Relaxed crystal structures

Si2N2Te (Cmc21), relaxed in r2SCAN:
{"group": "Cmc2_1", "cell": {"a": 11.638, "b": 5.69, "c": 4.91}, "sites": [["Si", "8b", 0.1946, 0.1416, 0.29], ["N", "8b", 0.2298, 0.1257, 0.6336], ["Te", "4a", 0, 0.2701, 0.1333]]}

Th2N2Te (P-3m1), relaxed in r2SCAN:
{"group": "P-3m1", "cell": {"a": 4.088, "c": 7.615}, "sites": [["Th", "2d", "1/3", "2/3", 0.3096], ["N", "2d", "1/3", "2/3", 0.619], ["Te", "1a", 0, 0, 0]]}

ThHfN2Te (Pmmm), relaxed in r2SCAN:
{"group": "Pmmm", "cell": {"a": 3.893, "b": 4.089, "c": 12.964}, "sites": [["Th", "2q", 0, 0, 0.1686], ["Hf", "2t", 0.5, 0.5, 0.3234], ["N", "2s", 0.5, 0, 0.2682], ["N", "2r", 0, 0.5, 0.2486], ["Te", "1f", 0.5, 0.5, 0], ["Te", "1g", 0, 0.5, 0.5]]}

Th2N2Te (P42/nmc), relaxed in r2SCAN:
{"group": "P4_2/nmc", "origin": 1, "cell": {"a": 4.245, "c": 14.309}, "sites": [["Th", "4d", 0, 0.5, 0.1742], ["N", "4c", 0, 0, 0.2571], ["Te", "2a", 0, 0, 0]]}

ThHfN2Te (I-4m2), relaxed in r2SCAN:
{"group": "I-4m2", "cell": {"a": 4.004, "c": 25.757}, "sites": [["Th", "4f", 0, 0.5, 0.8345], ["Hf", "4f", 0, 0.5, 0.0877], ["N", "4e", 0, 0, 0.124], ["N", "4e", 0, 0, 0.6167], ["Te", "2a", 0, 0, 0], ["Te", "2c", 0, 0.5, 0.25]]}
